Relaxed structures from a DFT study of a vacancy of N in BN (F-43m)

They can include metastable forms and reference structures, such as a clean host or a free molecule. Learned potentials proposed many of the starting structures, and made any amorphous part.

A periodic cell (B128N127, charge -1), relaxed in r2SCAN:
255
Lattice="-7.2192 7.2192 7.2192 7.2192 -7.2192 7.2192 7.2192 7.2192 -7.2192" pbc="T T T"
N 6.316 8.115 -6.314
B 5.411 7.213 -5.411
N 6.312 6.306 -4.514
N 4.51 8.123 -4.507
B 9.021 5.366 -3.657
B 5.405 5.415 -3.607
B 3.604 7.228 -3.597
B 7.217 7.204 -3.619
N 4.495 2.711 -2.7
N 2.696 4.522 -2.692
N 6.312 4.509 -2.717
N 9.928 4.498 -2.722
N 4.508 6.322 -2.701
N 8.119 6.293 -2.729
N 2.709 8.135 -2.69
B 3.604 1.806 -1.8
B 1.8 3.616 -1.793
B 5.411 3.611 -1.81
B 9.022 3.603 -1.822
B 3.604 5.426 -1.795
B 7.217 5.404 -1.818
B 5.419 7.219 -1.803
B 1.802 7.268 -1.755
B 3.626 9.033 -1.797
B 1.806 10.819 -1.76
N 0.904 0.894 -0.893
N 4.513 0.904 -0.904
N 8.123 0.911 -0.91
N 11.732 0.899 -0.899
N 2.703 2.708 -0.895
N 6.316 2.709 -0.907
N 9.927 2.706 -0.907
N 0.9 4.521 -0.893
N 4.51 4.515 -0.9
N 8.12 4.504 -0.91
N 2.709 6.333 -0.887
N 6.322 6.311 -0.905
N 4.531 8.122 -0.901
N 2.771 9.946 -0.901
N 0.901 8.19 -0.833
N 0.903 11.664 -0.834
B 7.224 0.011 -0.005
B 10.823 0.003 0.002
B 1.804 1.8 0.005
B 5.415 1.807 -0.002
B 9.023 1.808 -0.003
B 12.634 1.801 0.003
B 0 3.614 0.005
B 3.608 3.614 0.003
B 7.219 3.606 -0.003
B 10.827 3.608 -0.002
B 1.802 5.433 0.009
B 5.42 5.411 0.002
B 9.019 5.404 -0.005
B 3.626 7.226 0.01
B 7.223 7.211 -0.002
B -0.002 7.262 0.012
B 1.806 12.591 0.012
B 0.002 14.42 0.009
B 1.966 9.218 0.194
B -0.163 10.633 0.197
N 4.528 -0.897 0.9
N 8.121 -0.892 0.904
N 11.714 -0.897 0.907
N 2.708 0.896 0.902
N 6.32 0.909 0.903
N 9.922 0.909 0.905
N 0.902 2.707 0.904
N 4.512 2.707 0.904
N 8.121 2.707 0.904
N -0.903 4.519 0.902
N 2.708 4.519 0.905
N 6.32 4.506 0.905
N 9.923 4.506 0.903
N 0.902 6.339 0.904
N 4.528 6.312 0.907
N 8.121 6.307 0.904
N 2.771 8.122 0.923
N 0.902 13.514 0.904
B -0.163 9.219 1.612
B 1.966 10.636 1.614
B 7.223 -1.796 1.81
B 10.809 -1.793 1.814
B 1.802 -0.019 1.799
B 5.42 0.003 1.805
B 9.019 0.011 1.813
B 0 1.8 1.803
B 3.608 1.801 1.804
B 7.219 1.808 1.811
B 10.827 1.807 1.81
B -1.804 3.614 1.804
B 1.804 3.614 1.803
B 5.415 3.608 1.81
B 9.023 3.606 1.811
B 0.002 5.433 1.799
B 3.613 5.421 1.808
B 7.224 5.404 1.813
B 5.434 7.208 1.814
B 1.806 7.262 1.796
B 3.666 9.004 1.827
B -0.002 12.591 1.796
N 0.903 8.189 2.641
N 0.902 11.663 2.641
N 4.531 -2.707 2.708
N 8.12 -2.697 2.718
N 11.692 -2.693 2.723
N 2.709 -0.918 2.695
N 6.322 -0.896 2.713
N 9.915 -0.889 2.718
N 0.9 0.894 2.701
N 4.51 0.899 2.707
N 8.12 0.911 2.717
N -0.899 2.708 2.703
N 2.703 2.706 2.703
N 6.316 2.706 2.715
N 9.927 2.709 2.715
N -2.706 4.515 2.707
N 0.904 4.521 2.701
N 4.513 4.511 2.712
N 8.123 4.504 2.717
N -0.905 6.333 2.695
N 2.711 6.328 2.705
N 6.328 6.304 2.718
N 4.551 8.108 2.723
N -0.968 9.946 2.709
N 2.772 9.907 2.709
B 7.223 -3.606 3.62
B 10.809 -3.602 3.623
B 5.419 -1.805 3.611
B 9.017 -1.787 3.629
B 3.604 -0.011 3.602
B 7.217 0.011 3.626
B -1.8 1.806 3.608
B 1.8 1.799 3.6
B 5.411 1.803 3.618
B 9.022 1.812 3.63
B -3.607 3.611 3.618
B 0.005 3.616 3.6
B 3.604 3.609 3.608
B 7.221 3.603 3.63
B -1.8 5.426 3.603
B 1.806 5.429 3.6
B 5.42 5.406 3.623
B 9.025 5.404 3.626
B 3.618 7.218 3.612
B 7.225 7.202 3.629
B 0.003 7.268 3.562
B -1.822 9.033 3.605
B 1.806 9.035 3.568
B -0.002 10.818 3.568
N 4.528 -4.515 4.519
N 8.121 -4.512 4.524
N 6.322 -2.702 4.52
N 4.508 -0.907 4.508
N 8.119 -0.879 4.537
N -0.898 0.898 4.507
N 2.696 0.893 4.5
N 6.312 0.906 4.525
N -2.691 2.711 4.508
N 0.902 2.707 4.503
N 4.495 2.704 4.508
N 8.121 2.707 4.535
N -4.508 4.509 4.525
N -0.892 4.522 4.5
N 2.702 4.517 4.507
N 6.315 4.498 4.53
N -2.704 6.322 4.508
N 0.904 6.34 4.49
N 4.516 6.312 4.519
N 8.124 6.293 4.537
N -4.517 8.117 4.52
N -0.905 8.135 4.497
N 2.711 8.125 4.502
N 0.902 9.927 4.492
B 7.224 -5.42 5.427
B 5.42 -3.61 5.419
B 3.604 -1.813 5.405
B 7.217 -1.79 5.427
B 1.798 -0.017 5.398
B 5.405 -0.001 5.415
B 0.004 1.801 5.407
B 3.59 1.798 5.405
B -1.786 3.617 5.405
B 1.8 3.613 5.407
B 5.397 3.601 5.422
B -3.601 5.415 5.415
B 0.006 5.432 5.398
B 3.604 5.415 5.416
B -5.413 7.204 5.427
B -1.8 7.228 5.405
B 1.806 7.23 5.401
B 5.42 7.208 5.425
B 0.002 9.031 5.397
B 3.613 9.023 5.409
B 7.217 1.815 5.459
B 7.222 5.366 5.465
N 6.32 -4.513 6.324
N 4.51 -2.708 6.315
N 2.696 -0.916 6.309
N 6.312 -0.891 6.322
N 0.901 0.893 6.309
N 4.473 0.889 6.304
N -0.888 2.709 6.311
N 2.692 2.706 6.311
N 6.252 2.687 6.318
N -2.669 4.526 6.305
N 0.903 4.522 6.309
N 4.493 4.512 6.319
N -4.508 6.306 6.322
N -0.892 6.33 6.309
N 2.702 6.323 6.314
N 6.315 6.301 6.332
B 5.411 -1.798 7.219
B 3.59 -0.011 7.214
B -1.786 1.804 7.22
B 1.798 1.8 7.216
B 5.357 1.784 7.2
B -3.553 3.63 7.2
B 0.006 3.615 7.216
B 3.59 3.61 7.22
B -1.786 5.426 7.214
B 1.8 5.423 7.217
B 5.397 5.408 7.229
B -3.607 7.213 7.219
N 4.512 -4.512 8.123
N 4.495 -0.907 8.12
N -0.888 0.895 8.125
N 2.692 0.895 8.122
N 6.252 0.902 8.104
N -2.667 2.707 8.123
N 0.902 2.707 8.123
N 4.471 2.707 8.123
N -4.448 4.512 8.104
N -0.888 4.519 8.122
N 2.692 4.519 8.125
N 6.252 4.512 8.143
B 3.604 -1.808 9.025
B 1.8 -0.009 9.029
B 5.397 0.007 9.017
B 0.006 1.8 9.031
B 3.59 1.804 9.026
B -1.786 3.61 9.026
B 1.798 3.615 9.031
B 5.357 3.63 9.046
B -3.593 5.408 9.017
N 2.702 -0.909 9.932
N 0.903 0.893 9.938
N 4.493 0.903 9.928
N -0.888 2.706 9.935
N 2.692 2.709 9.935
B 3.604 0 10.83
B -1.786 1.798 10.842
B 1.8 1.801 10.839
B -3.593 3.601 10.824
N -0.891 0.893 11.746

A periodic cell (B128N127, charge -1), relaxed in HSE06:
255
Lattice="-7.1926 7.1926 7.1926 7.1926 -7.1926 7.1926 7.1926 7.1926 -7.1926" pbc="T T T"
B 7.191 5.41 -5.383
N 8.09 4.504 -4.487
N 6.29 6.306 -4.491
B 7.192 3.601 -3.593
B 5.391 5.402 -3.597
B 5.339 8.972 -3.615
N 4.495 2.697 -2.697
N 8.091 2.697 -2.697
N 6.292 4.502 -2.698
N 4.478 6.288 -2.7
N 6.229 8.091 -2.716
N 4.455 9.89 -2.697
B 3.595 1.8 -1.794
B 1.797 3.593 -1.793
B 5.395 3.6 -1.8
B 8.99 3.601 -1.802
B 3.59 5.391 -1.798
B 7.194 5.413 -1.805
B 1.793 7.184 -1.794
B 5.376 7.199 -1.806
B 3.576 8.99 -1.797
N 0.897 0.908 -0.89
N 4.494 0.9 -0.896
N 2.697 2.699 -0.892
N 6.297 2.698 -0.905
N 9.886 2.697 -0.905
N 0.9 4.487 -0.89
N 4.496 4.498 -0.9
N 8.093 4.504 -0.907
N 2.691 6.287 -0.894
N 6.29 6.31 -0.912
N 0.899 8.082 -0.889
N 4.475 8.092 -0.899
N 2.682 9.891 -0.892
N 0.898 11.698 -0.889
B -0.002 0.012 0.015
B 3.591 0.008 0.011
B 1.796 1.805 0.019
B 5.4 1.799 -0.003
B 8.986 1.792 -0.01
B 12.584 1.797 0.007
B 0.001 3.59 0.019
B 3.599 3.598 0.007
B 7.197 3.602 -0.01
B 10.782 3.596 -0.003
B 1.799 5.383 0.015
B 5.399 5.406 -0.008
B 0.006 7.175 0.018
B 3.59 7.192 0.001
B 1.793 8.987 0.009
B 5.376 8.999 -0.005
B 0.004 10.793 0.009
B 3.576 10.796 0.011
N 0.897 -0.874 0.924
N 4.492 -0.894 0.904
N -0.903 0.903 0.912
N 2.699 0.913 0.915
N 6.299 0.894 0.892
N 9.878 0.89 0.886
N 0.899 2.697 0.921
N 4.512 2.701 0.894
N 8.091 2.697 0.889
N 11.671 2.694 0.894
N -0.902 4.482 0.915
N 2.7 4.492 0.912
N 6.304 4.505 0.886
N 0.9 6.269 0.924
N 4.498 6.298 0.895
N -0.889 8.083 0.912
N 2.691 8.087 0.906
N 0.899 9.89 0.909
N 4.478 9.893 0.905
N -0.894 11.693 0.906
N 2.686 11.698 0.912
B 3.591 -1.787 1.807
B 1.795 0.049 1.848
B 5.4 -0.001 1.798
B 8.984 -0.018 1.781
B 12.578 0 1.798
B -0.002 1.81 1.841
B 3.614 1.806 1.804
B 7.197 1.795 1.789
B 10.769 1.791 1.787
B 1.799 3.585 1.841
B 5.413 3.603 1.787
B 8.986 3.6 1.789
B 0.002 5.345 1.848
B 3.604 5.395 1.798
B 7.198 5.413 1.78
B -1.794 7.182 1.807
B 1.799 7.178 1.81
B 5.399 7.201 1.787
B 0.004 8.985 1.809
B 3.59 8.991 1.802
B -1.793 10.789 1.802
B 1.793 10.795 1.809
N 4.494 -2.694 2.698
N 2.699 -0.883 2.711
N 6.299 -0.906 2.692
N 9.878 -0.912 2.688
N 4.515 0.899 2.697
N 8.091 0.889 2.687
N 11.649 0.886 2.684
N -0.964 2.679 2.697
N 2.761 2.716 2.697
N 6.308 2.699 2.69
N 9.875 2.696 2.69
N 4.533 4.509 2.684
N 8.092 4.506 2.687
N -0.902 6.278 2.711
N 2.7 6.281 2.701
N 6.304 6.307 2.688
N -2.697 8.089 2.698
N 0.9 8.083 2.706
N 4.496 8.093 2.695
N -0.896 9.889 2.704
N 2.693 9.891 2.704
N 0.902 0.971 2.77
N 0.895 4.423 2.77
B 3.595 -3.592 3.598
B 1.796 -1.78 3.604
B 5.4 -1.802 3.597
B 8.986 -1.809 3.591
B -0.002 0.043 3.608
B 3.614 0.006 3.604
B 7.197 -0.009 3.593
B 10.769 -0.011 3.59
B 5.414 1.797 3.596
B 8.984 1.793 3.591
B 3.651 3.616 3.577
B 7.199 3.602 3.591
B 10.769 3.597 3.596
B -1.817 5.389 3.604
B 1.8 5.352 3.608
B 5.413 5.406 3.59
B 0.001 7.174 3.604
B 3.599 7.186 3.595
B -1.798 8.987 3.598
B 1.797 8.986 3.6
B 1.955 1.987 3.785
B -0.157 3.408 3.785
N 4.495 -4.495 4.496
N 8.091 -4.495 4.496
N 2.698 -2.69 4.497
N 6.297 -2.703 4.497
N 9.886 -2.703 4.495
N 0.899 -0.877 4.496
N 4.512 -0.904 4.499
N 8.091 -0.909 4.496
N 2.761 0.899 4.514
N 6.308 0.892 4.497
N 9.875 0.892 4.494
N 4.534 2.697 4.496
N 8.091 2.697 4.496
N -0.964 4.496 4.514
N 2.761 4.496 4.477
N 6.308 4.503 4.494
N 9.875 4.503 4.497
N -2.715 6.299 4.499
N 0.899 6.272 4.496
N 4.512 6.299 4.492
N -0.9 8.085 4.497
N 2.698 8.085 4.494
B -0.157 1.987 5.206
B 1.955 3.408 5.206
B 7.192 -5.391 5.399
B 5.395 -3.598 5.398
B 3.599 -1.791 5.396
B 7.197 -1.809 5.401
B 1.799 0.043 5.383
B 5.413 -0.011 5.402
B 3.651 1.779 5.414
B 7.199 1.793 5.4
B -1.854 3.616 5.414
B 5.413 3.597 5.396
B 8.984 3.602 5.4
B -3.616 5.406 5.402
B -0.002 5.352 5.383
B 3.614 5.389 5.387
B 7.197 5.404 5.398
B -5.4 7.203 5.401
B -1.802 7.186 5.396
B 1.796 7.175 5.388
B 5.4 7.196 5.394
B 0 8.986 5.391
B 3.595 8.987 5.393
N 0.895 0.971 6.222
N 0.902 4.424 6.222
N 6.292 -4.496 6.3
N 4.496 -2.698 6.297
N 2.7 -0.887 6.29
N 6.304 -0.912 6.303
N 4.533 0.886 6.307
N -0.964 2.716 6.294
N 2.761 2.679 6.294
N 6.308 2.696 6.301
N -2.736 4.509 6.307
N 4.515 4.496 6.294
N -4.507 6.307 6.303
N -0.903 6.281 6.29
N 2.699 6.278 6.28
N 6.299 6.301 6.299
N 0.897 8.083 6.285
N 4.494 8.089 6.293
B 0.002 0.05 7.144
B 1.799 1.81 7.15
B -0.002 3.585 7.15
B 1.795 5.345 7.144
B 1.799 -1.783 7.182
B 5.399 -1.806 7.204
B 3.604 0 7.193
B 5.413 1.791 7.204
B 3.614 3.589 7.187
B -5.401 5.413 7.211
B -1.807 5.395 7.193
B 5.4 5.395 7.194
B -0.002 7.178 7.182
B 3.591 7.182 7.185
N 2.691 -2.692 8.085
N 0.9 -0.874 8.067
N 4.498 -0.903 8.096
N -0.902 0.913 8.076
N 2.7 0.903 8.08
N 0.899 2.697 8.07
N 4.512 2.694 8.097
N -0.903 4.492 8.08
N 2.699 4.482 8.076
N 0.897 6.269 8.067
N 4.492 6.289 8.087
B 5.376 -3.604 8.997
B 3.59 -1.797 8.99
B 1.799 0.012 8.976
B 0.001 1.805 8.973
B 3.599 1.797 8.984
B -1.802 3.598 8.984
B 1.796 3.59 8.973
B -0.002 5.383 8.976
B 3.591 5.386 8.98
N 4.475 -2.697 9.89
N 2.691 -0.892 9.885
N 0.9 0.908 9.881
N -0.9 2.699 9.883
N 2.697 2.696 9.883
N 0.897 4.487 9.881
N 4.494 4.495 9.887
B 1.793 -1.789 10.785
B 0.004 0.011 10.783
B 3.59 0.004 10.79
B -1.798 1.8 10.786
B 1.797 1.802 10.784
B 0 3.593 10.784
B 3.595 3.595 10.786
N 0.899 -0.889 11.688
N -0.896 0.905 11.687
N 2.693 0.905 11.689

A periodic cell (B128N127, charge +1), relaxed in DD-r2SCAN (22.4% exact exchange):
255
Lattice="-7.1836 7.1836 7.1836 7.1836 -7.1836 7.1836 7.1836 7.1836 -7.1836" pbc="T T T"
N 8.08 6.284 -6.285
B 7.186 5.391 -5.391
B 5.389 7.183 -5.39
N 6.289 6.28 -4.493
N 4.49 8.079 -4.491
B 7.186 3.588 -3.588
B 5.39 5.385 -3.595
B 3.595 7.18 -3.596
B 5.388 8.977 -3.593
N 8.08 2.694 -2.695
N 2.695 4.488 -2.695
N 6.289 4.486 -2.699
N 4.492 6.283 -2.697
N 2.694 8.08 -2.693
N 6.286 8.079 -2.695
N 4.486 9.875 -2.691
N 2.689 11.669 -2.688
B 3.589 1.793 -1.794
B 7.182 1.795 -1.792
B 10.772 1.798 -1.796
B 1.796 3.59 -1.796
B 5.389 3.589 -1.796
B 8.979 3.593 -1.792
B 3.595 5.383 -1.799
B 7.185 5.386 -1.796
B 1.804 7.176 -1.803
B 5.391 7.18 -1.799
B 3.599 8.97 -1.803
N 4.487 0.896 -0.896
N 8.079 0.898 -0.898
N 11.671 0.899 -0.9
N 2.693 2.693 -0.898
N 6.285 2.693 -0.898
N 9.876 2.695 -0.898
N 0.898 4.49 -0.897
N 4.49 4.488 -0.9
N 8.082 4.49 -0.898
N 2.694 6.286 -0.899
N 6.286 6.284 -0.9
N 0.898 8.095 -0.884
N 4.489 8.08 -0.899
N 2.68 9.877 -0.884
N 0.896 11.66 -0.884
B 1.848 8.926 -0.053
B 3.589 0 0.003
B 7.182 -0.001 0.002
B 10.773 0.002 -0.002
B 1.795 1.796 0.001
B 5.386 1.795 0.002
B 8.978 1.796 0.001
B -0.001 3.591 0.001
B 3.591 3.59 0
B 7.183 3.592 0.001
B 1.796 5.384 0
B 5.388 5.386 -0.002
B 0.003 7.181 0.004
B 3.599 7.176 -0.009
B 3.594 10.772 0.004
B 1.791 12.574 0.004
N 4.486 -0.9 0.901
N 8.08 -0.898 0.898
N 2.693 0.898 0.9
N 6.284 0.897 0.899
N 9.877 0.897 0.898
N 0.897 2.694 0.898
N 4.489 2.694 0.898
N 8.08 2.694 0.898
N -0.899 4.49 0.9
N 2.693 4.49 0.897
N 6.284 4.49 0.898
N 0.897 6.287 0.898
N 4.486 6.288 0.896
N -0.886 8.095 0.899
N 2.68 8.095 0.897
N 4.487 9.877 0.898
N -0.886 11.66 0.897
N 2.68 11.66 0.899
B 3.599 -1.788 1.806
B 7.184 -1.795 1.797
B 1.796 0.004 1.797
B 5.388 0.002 1.799
B 8.979 -0.001 1.795
B -0.001 1.796 1.796
B 3.591 1.797 1.797
B 7.183 1.796 1.796
B 10.775 1.795 1.795
B -1.798 3.59 1.797
B 1.795 3.591 1.796
B 5.386 3.593 1.795
B 8.978 3.592 1.796
B -0.002 5.384 1.797
B 3.589 5.388 1.794
B 7.182 5.388 1.795
B -1.805 7.176 1.806
B 1.791 7.181 1.792
B 5.386 7.186 1.794
B -0.055 8.926 1.85
B 3.594 8.983 1.792
B 1.848 10.829 1.85
N 4.489 -2.692 2.696
N 8.081 -2.693 2.695
N 2.694 -0.898 2.696
N 6.286 -0.896 2.697
N 9.879 -0.9 2.693
N 0.898 0.898 2.694
N 4.49 0.899 2.697
N 8.082 0.898 2.695
N -0.9 2.693 2.695
N 2.693 2.695 2.695
N 6.285 2.695 2.695
N 9.876 2.693 2.695
N -2.697 4.488 2.697
N 0.896 4.49 2.694
N 4.487 4.492 2.693
N 8.079 4.49 2.695
N -0.901 6.286 2.696
N 2.689 6.291 2.69
N 6.282 6.287 2.693
N -2.695 8.08 2.696
N 0.896 8.095 2.681
N 4.483 8.086 2.69
N -0.886 9.877 2.681
N 2.68 9.878 2.681
N -2.69 11.669 2.69
N 0.898 11.66 2.681
B 3.599 -3.582 3.6
B 7.184 -3.591 3.593
B 1.804 -1.788 3.6
B 5.391 -1.792 3.596
B 8.981 -1.798 3.591
B 0.001 0 3.59
B 3.595 0.005 3.596
B 7.185 0.002 3.593
B 1.796 1.797 3.593
B 5.389 1.798 3.593
B 8.979 1.795 3.588
B -0.002 3.59 3.593
B 3.589 3.595 3.591
B 7.182 3.593 3.588
B 10.772 3.589 3.593
B -1.801 5.383 3.596
B 1.792 5.388 3.59
B 5.383 5.392 3.588
B 8.976 5.386 3.593
B -3.598 7.18 3.596
B -0.01 7.176 3.6
B 3.587 7.187 3.589
B 7.18 7.185 3.591
B -1.805 8.97 3.6
B 1.791 8.983 3.595
N 4.486 -4.488 4.488
N 8.08 -4.49 4.49
N 2.694 -2.692 4.49
N 6.286 -2.691 4.492
N 0.899 -0.9 4.488
N 4.492 -0.895 4.493
N 8.083 -0.896 4.493
N 2.695 0.899 4.492
N 6.289 0.902 4.496
N 0.897 2.694 4.49
N 4.491 2.696 4.493
N 8.08 2.694 4.492
N -0.901 4.488 4.492
N 2.691 4.492 4.489
N 6.283 4.491 4.49
N -2.698 6.283 4.493
N 0.895 6.288 4.488
N 4.485 6.289 4.487
N 8.078 6.283 4.493
N -4.492 8.079 4.492
N -0.901 8.08 4.49
N 2.689 8.086 4.485
N 6.282 8.083 4.489
N -2.693 9.875 4.488
B 7.182 -5.386 5.387
B 5.388 -3.589 5.39
B 3.595 -1.792 5.393
B 7.185 -1.796 5.39
B 1.798 0.002 5.39
B 5.39 0.003 5.391
B 0 1.795 5.387
B 3.591 1.798 5.39
B 7.186 1.8 5.385
B -1.797 3.589 5.39
B 1.793 3.593 5.387
B 5.379 3.601 5.38
B 8.974 3.588 5.385
B -3.596 5.385 5.391
B -0.004 5.386 5.39
B 3.586 5.392 5.384
B 7.173 5.396 5.38
B -5.391 7.183 5.39
B -1.801 7.18 5.393
B 1.792 7.186 5.388
B 5.383 7.188 5.384
N 8.079 -6.286 6.286
N 6.284 -4.489 6.286
N 4.49 -2.691 6.288
N 2.695 -0.896 6.288
N 6.289 -0.893 6.29
N 0.898 0.897 6.286
N 4.494 0.902 6.29
N -0.899 2.693 6.286
N 2.693 2.695 6.286
N 6.298 2.695 6.299
N -2.7 4.486 6.29
N 0.896 4.49 6.286
N 4.489 4.491 6.285
N -4.495 6.28 6.29
N -0.901 6.284 6.288
N 2.691 6.287 6.284
N 6.283 6.286 6.285
B 7.129 3.645 7.131
B 7.182 -7.18 7.183
B 5.386 -5.386 7.183
B 3.591 -3.591 7.185
B 1.796 -1.795 7.185
B 5.389 -1.796 7.187
B 0 -0.001 7.183
B 3.591 0.002 7.187
B -1.793 1.795 7.183
B 1.794 1.796 7.184
B 5.384 1.8 7.188
B -0.001 3.592 7.184
B 3.587 3.593 7.183
B -1.797 5.386 7.187
B 1.793 5.388 7.183
B 5.379 5.396 7.175
N 6.285 -6.286 8.081
N 4.489 -4.49 8.082
N 2.693 -2.693 8.083
N 0.897 -0.898 8.082
N 4.491 -0.896 8.084
N -0.9 0.898 8.081
N 2.693 0.898 8.083
N 0.897 2.694 8.082
N 4.49 2.694 8.082
N -0.899 4.49 8.083
N 2.693 4.49 8.081
N 4.491 6.283 8.08
B 3.589 -1.798 8.983
B 1.793 -0.001 8.981
B -0.001 1.796 8.98
B 3.587 1.795 8.981
B -1.793 3.593 8.981
B 1.794 3.592 8.98
B 5.384 3.588 8.976
B 3.591 5.386 8.977
N 2.691 -0.9 9.88
N 0.896 0.897 9.879
N -0.9 2.695 9.878
N 2.693 2.693 9.878
B -1.797 1.798 10.774
B 1.793 1.795 10.777
B 3.591 3.589 10.774
